Relaxed structures: R-3 ZnGeO3(0001) on R-3m Al4C3(0001)

3 cells of ZnGeO3(0001) on 7 of Al4C3(0001), with [1-100] along [41-50]; the film is strained by +2.5% and +2.5% in the plane and −1.6% along its normal. The learned potential PET-MAD placed the film on the substrate, for up to three pairs of terminations. DFT then relaxed up to 6 Å on each side of the interface, with the rest of the substrate held and the rest of the film rigid, and the same atoms of each slab alone.

The interface (84 Al, 63 C, 24 Ge, 72 O and 24 Zn atoms), relaxed in r2SCAN+rVV10:
267
Lattice="-1.6652 8.6527 0 -6.6608 -5.7685 0 0 0 56" pbc="T T F"
Al -6.663 -3.85 7.334
Al -4.997 -0.966 7.334
Al -1.667 -0.966 7.334
Al -6.662 1.918 7.334
Al -3.332 1.918 7.334
Al -4.997 4.802 7.334
Al -1.667 4.802 7.334
C -4.997 -2.89 7.571
C -6.663 -0.005 7.571
C -3.332 -0.005 7.571
C -4.997 2.879 7.571
C -1.667 2.879 7.571
C -3.332 5.763 7.571
C -1.667 8.647 7.571
Al -4.994 -2.888 9.513
Al -6.659 -0.004 9.513
Al -3.329 -0.004 9.513
Al -8.324 2.881 9.513
Al -4.994 2.881 9.513
Al -1.663 2.881 9.513
Al -3.329 5.765 9.513
C -6.661 -3.849 10.52
C -4.996 -0.965 10.52
C -1.665 -0.965 10.52
C -6.661 1.919 10.52
C -3.33 1.919 10.52
C -4.996 4.804 10.52
C -1.665 4.804 10.52
Al -6.66 -1.928 11.501
Al -3.329 -1.928 11.501
Al -4.994 0.957 11.501
Al -1.664 0.957 11.501
Al -6.66 3.841 11.501
Al -3.329 3.841 11.501
Al -1.664 6.725 11.501
C -6.661 -1.923 13.41
C -3.33 -1.923 13.41
C -4.996 0.961 13.41
C -1.665 0.961 13.41
C -6.661 3.846 13.41
C -3.33 3.846 13.41
C -1.665 6.73 13.41
Al -6.661 -3.846 13.748
Al -4.996 -0.961 13.748
Al -1.665 -0.961 13.748
Al -6.661 1.923 13.748
Al -3.33 1.923 13.748
Al -4.996 4.807 13.748
Al -1.665 4.807 13.748
Al -6.661 -1.923 15.566
Al -3.33 -1.923 15.566
Al -4.996 0.961 15.566
Al -1.665 0.961 15.566
Al -6.661 3.846 15.566
Al -3.33 3.846 15.566
Al -1.665 6.73 15.566
C -6.661 -3.846 15.903
C -4.996 -0.961 15.903
C -1.665 -0.961 15.903
C -6.661 1.923 15.903
C -3.33 1.923 15.903
C -4.996 4.807 15.903
C -1.665 4.807 15.903
Al -6.661 -3.846 17.816
Al -4.996 -0.961 17.816
Al -1.665 -0.961 17.816
Al -6.661 1.923 17.816
Al -3.33 1.923 17.816
Al -4.996 4.807 17.816
Al -1.665 4.807 17.816
C -6.661 -1.923 18.806
C -3.33 -1.923 18.806
C -4.996 0.961 18.806
C -1.665 0.961 18.806
C -6.661 3.846 18.806
C -3.33 3.846 18.806
C -1.665 6.73 18.806
Al -4.996 -2.884 19.798
Al -6.661 0 19.798
Al -3.33 0 19.798
Al 0 0 19.798
Al -4.996 2.884 19.798
Al -1.665 2.884 19.798
Al -3.33 5.768 19.798
C -4.996 -2.884 21.71
C -6.661 0 21.71
C -3.33 0 21.71
C 0 0 21.71
C -4.996 2.884 21.71
C -1.665 2.884 21.71
C -3.33 5.768 21.71
Al -6.661 -1.923 22.047
Al -3.33 -1.923 22.047
Al -4.996 0.961 22.047
Al -1.665 0.961 22.047
Al -6.661 3.846 22.047
Al -3.33 3.846 22.047
Al -1.665 6.73 22.047
Al -4.996 -2.884 23.866
Al -6.661 0 23.866
Al -3.33 0 23.866
Al 0 0 23.866
Al -4.996 2.884 23.866
Al -1.665 2.884 23.866
Al -3.33 5.768 23.866
C -6.661 -1.923 24.203
C -3.33 -1.923 24.203
C -4.996 0.961 24.203
C -1.665 0.961 24.203
C -6.661 3.846 24.203
C -3.33 3.846 24.203
C -1.665 6.73 24.203
Al -6.661 -1.922 26.127
Al -3.388 -1.919 26.115
Al -4.955 0.949 26.113
Al -1.633 1.01 26.116
Al -6.692 3.817 26.113
Al -3.34 3.888 26.113
Al -1.639 6.678 26.115
C -5.027 -2.864 27.137
C -6.662 -0.036 27.137
C -3.349 0.015 27.09
C -8.304 2.894 27.09
C -4.996 2.885 27.076
C -1.633 2.902 27.137
C -3.333 5.745 27.09
Al -1.665 -0.96 27.92
Al -6.598 1.856 28.088
Al -3.303 2.013 28.088
Al -5.087 4.788 28.087
Al -6.635 -3.813 28.188
Al -5.036 -0.953 28.188
Al -1.652 4.771 28.188
C -1.665 -0.96 29.787
Al -3.225 0.058 30.022
C -6.635 1.871 30
C -3.298 1.974 30
C -5.056 4.812 29.999
Al -3.433 5.833 30.021
Al -1.669 8.535 30.024
C -6.63 -3.901 30.168
C -4.961 -0.903 30.167
C -1.731 4.812 30.168
Al -4.996 2.886 30.312
Al -4.97 -2.847 30.587
Al -6.703 0.005 30.589
Al -1.648 2.848 30.587
Zn -6.171 -4.735 32.194
Zn -4.465 -0.087 32.193
Zn -2.682 4.836 32.193
O -5.351 -2.949 32.606
O -6.419 -0.274 32.608
O -1.548 3.234 32.605
O -3.161 -1.395 32.866
O -1.292 0.554 32.876
O -3.937 1.688 32.927
O -6.564 2.569 32.925
O -4.484 4.405 32.923
O -2.207 6.622 32.867
Ge -3.803 -2.885 33.761
Ge -6.66 -1.922 33.821
Ge -7.254 1.035 33.759
Ge -2.263 1.861 33.761
Ge -1.667 -0.96 33.949
Ge -4.995 2.89 33.962
O -5.051 -1.752 34.75
O -7.605 -0.61 34.753
O -0.659 2.367 34.751
O -5.748 1.356 34.91
O -3.296 2.998 34.918
O -5.94 4.307 34.919
O -2.584 0.41 34.967
O -4.049 6.21 34.968
O -1.688 7.813 34.964
Zn -6.114 -4.788 35.589
Zn -4.447 -0.014 35.587
Zn -2.753 4.81 35.588
Zn -3.865 -2.897 36.649
Zn -7.21 0.984 36.647
Zn -2.238 1.915 36.649
O -5.717 -3.303 37.328
O -3.328 -1.089 37.328
O -5.933 -0.409 37.336
O -0.937 0.552 37.336
O -4.052 1.504 37.328
O -6.658 2.757 37.328
O -1.663 3.718 37.328
O -4.268 4.398 37.336
O -2.386 6.311 37.328
Ge -6.657 -1.922 38.218
Ge -1.661 -0.96 38.218
Ge -4.991 2.886 38.218
Ge -6.099 -4.806 38.52
Ge -4.434 0.001 38.52
Ge -2.769 4.808 38.52
O -7.052 -3.423 39.411
O -5.165 -1.505 39.417
O -2.764 0.127 39.415
O -5.387 1.384 39.411
O -3.499 3.302 39.417
O -6.095 3.973 39.415
O -1.099 4.934 39.415
O -3.722 6.191 39.411
O -1.834 8.11 39.417
Zn -3.885 -2.883 40.141
Zn -7.215 0.963 40.141
Zn -2.22 1.924 40.141
Zn -6.659 -1.923 41.132
Zn -1.663 -0.962 41.132
Zn -4.994 2.884 41.132
O -3.497 -1.381 41.849
O -6.103 -0.127 41.85
O -1.108 0.834 41.85
O -6.827 2.465 41.849
O -1.831 3.426 41.849
O -4.438 4.68 41.85
O -5.378 -3.294 41.858
O -3.712 1.513 41.858
O -2.047 6.321 41.858
Ge -6.101 -4.806 42.74
Ge -4.436 0.001 42.74
Ge -2.771 4.808 42.74
Ge -3.879 -2.884 43.042
Ge -7.209 0.962 43.042
Ge -2.214 1.923 43.042
O -4.832 -1.5 43.933
O -2.944 0.418 43.939
O -5.54 1.089 43.937
O -0.544 2.05 43.937
O -8.162 2.345 43.933
O -3.167 3.307 43.933
O -6.275 4.264 43.939
O -1.279 5.225 43.939
O -3.874 5.896 43.937
Zn -6.659 -1.92 44.669
Zn -1.663 -0.958 44.669
Zn -4.994 2.887 44.669
Zn -6.103 -4.805 45.622
Zn -4.438 0.002 45.622
Zn -2.772 4.809 45.622
O -5.541 -3.028 46.396
O -3.178 -1.371 46.394
O -6.257 -0.397 46.395
O -1.262 0.565 46.395
O -3.876 1.779 46.396
O -6.508 2.475 46.394
O -1.512 3.436 46.394
O -4.592 4.41 46.395
O -2.211 6.586 46.396
Ge -3.882 -2.881 47.376
Ge -7.213 0.965 47.376
Ge -2.217 1.926 47.376
Ge -6.657 -1.919 47.537
Ge -1.662 -0.958 47.537
Ge -4.992 2.888 47.537
O -5.032 -1.785 48.466
O -7.585 -0.577 48.468
O -2.589 0.384 48.468
O -5.692 1.415 48.469
O -0.697 2.376 48.469
O -3.367 3.022 48.466
O -5.92 4.23 48.468
O -4.027 6.222 48.469
O -1.702 7.829 48.466
Zn -6.102 -4.802 48.692
Zn -4.437 0.006 48.692
Zn -2.772 4.812 48.692

The strained slab of R-3 ZnGeO3(0001) alone (24 Ge, 72 O and 24 Zn atoms), relaxed in r2SCAN+rVV10:
120
Lattice="-1.6652 8.6527 0 -6.6608 -5.7685 0 0 0 30.24" pbc="T T F"
Zn -6.104 -4.8 7.061
Zn -4.437 0.007 7.061
Zn -2.774 4.813 7.061
O -5.508 -3.007 7.284
O -3.183 -1.404 7.285
O -6.285 -0.373 7.284
O -1.291 0.588 7.285
O -3.844 1.799 7.285
O -6.515 2.444 7.286
O -1.519 3.404 7.286
O -4.623 4.434 7.283
O -2.179 6.604 7.285
Ge -3.883 -2.877 8.215
Ge -7.213 0.969 8.215
Ge -2.218 1.93 8.215
Ge -6.658 -1.916 8.376
Ge -1.662 -0.955 8.376
Ge -4.993 2.891 8.376
O -4.999 -1.77 9.358
O -7.613 -0.551 9.358
O -2.617 0.41 9.358
O -5.694 1.381 9.356
O -0.699 2.344 9.356
O -3.334 3.037 9.358
O -5.948 4.256 9.358
O -4.029 6.188 9.356
O -1.669 7.845 9.358
Zn -6.103 -4.8 10.127
Zn -4.437 0.007 10.127
Zn -2.772 4.814 10.127
Zn -3.882 -2.879 11.085
Zn -7.213 0.967 11.085
Zn -2.217 1.928 11.085
O -5.718 -3.299 11.814
O -3.329 -1.084 11.815
O -5.934 -0.405 11.823
O -0.938 0.557 11.823
O -4.052 1.508 11.814
O -6.659 2.761 11.815
O -1.663 3.723 11.815
O -4.268 4.402 11.823
O -2.387 6.315 11.814
Ge -6.657 -1.917 12.705
Ge -1.662 -0.956 12.705
Ge -4.992 2.89 12.705
Ge -6.1 -4.802 13.007
Ge -4.435 0.005 13.007
Ge -2.769 4.812 13.007
O -7.053 -3.419 13.898
O -5.165 -1.5 13.904
O -2.765 0.132 13.902
O -5.388 1.388 13.898
O -3.5 3.307 13.904
O -6.096 3.977 13.902
O -1.1 4.939 13.902
O -3.722 6.196 13.898
O -1.835 8.114 13.904
Zn -3.886 -2.879 14.628
Zn -7.216 0.967 14.628
Zn -2.22 1.928 14.628
Zn -6.66 -1.919 15.619
Zn -1.664 -0.957 15.619
Zn -4.995 2.888 15.619
O -5.378 -3.289 16.344
O -3.497 -1.376 16.336
O -6.104 -0.123 16.337
O -1.108 0.839 16.337
O -3.713 1.518 16.344
O -6.828 2.47 16.336
O -1.832 3.431 16.336
O -4.439 4.684 16.337
O -2.048 6.325 16.344
Ge -6.102 -4.801 17.227
Ge -4.437 0.006 17.227
Ge -2.772 4.813 17.227
Ge -3.88 -2.879 17.529
Ge -7.21 0.967 17.529
Ge -2.214 1.928 17.529
O -4.832 -1.496 18.42
O -2.945 0.423 18.426
O -5.541 1.093 18.424
O -0.545 2.055 18.424
O -8.163 2.35 18.42
O -3.167 3.311 18.42
O -6.275 4.268 18.426
O -1.28 5.23 18.426
O -3.875 5.9 18.424
Zn -6.659 -1.915 19.155
Zn -1.664 -0.954 19.155
Zn -4.994 2.892 19.155
Zn -6.103 -4.801 20.109
Zn -4.438 0.006 20.109
Zn -2.773 4.814 20.109
O -5.542 -3.024 20.883
O -3.178 -1.367 20.881
O -6.258 -0.392 20.882
O -1.262 0.569 20.882
O -3.877 1.784 20.883
O -6.509 2.479 20.881
O -1.513 3.441 20.881
O -4.593 4.415 20.882
O -2.212 6.591 20.883
Ge -3.883 -2.876 21.863
Ge -7.214 0.969 21.863
Ge -2.218 1.931 21.863
Ge -6.658 -1.914 22.024
Ge -1.662 -0.953 22.024
Ge -4.993 2.893 22.024
O -5.033 -1.781 22.953
O -7.586 -0.572 22.955
O -2.59 0.389 22.955
O -5.693 1.419 22.956
O -0.697 2.381 22.956
O -3.368 3.026 22.953
O -5.92 4.235 22.955
O -4.028 6.227 22.956
O -1.702 7.833 22.953
Zn -6.103 -4.797 23.179
Zn -4.438 0.01 23.179
Zn -2.772 4.817 23.179
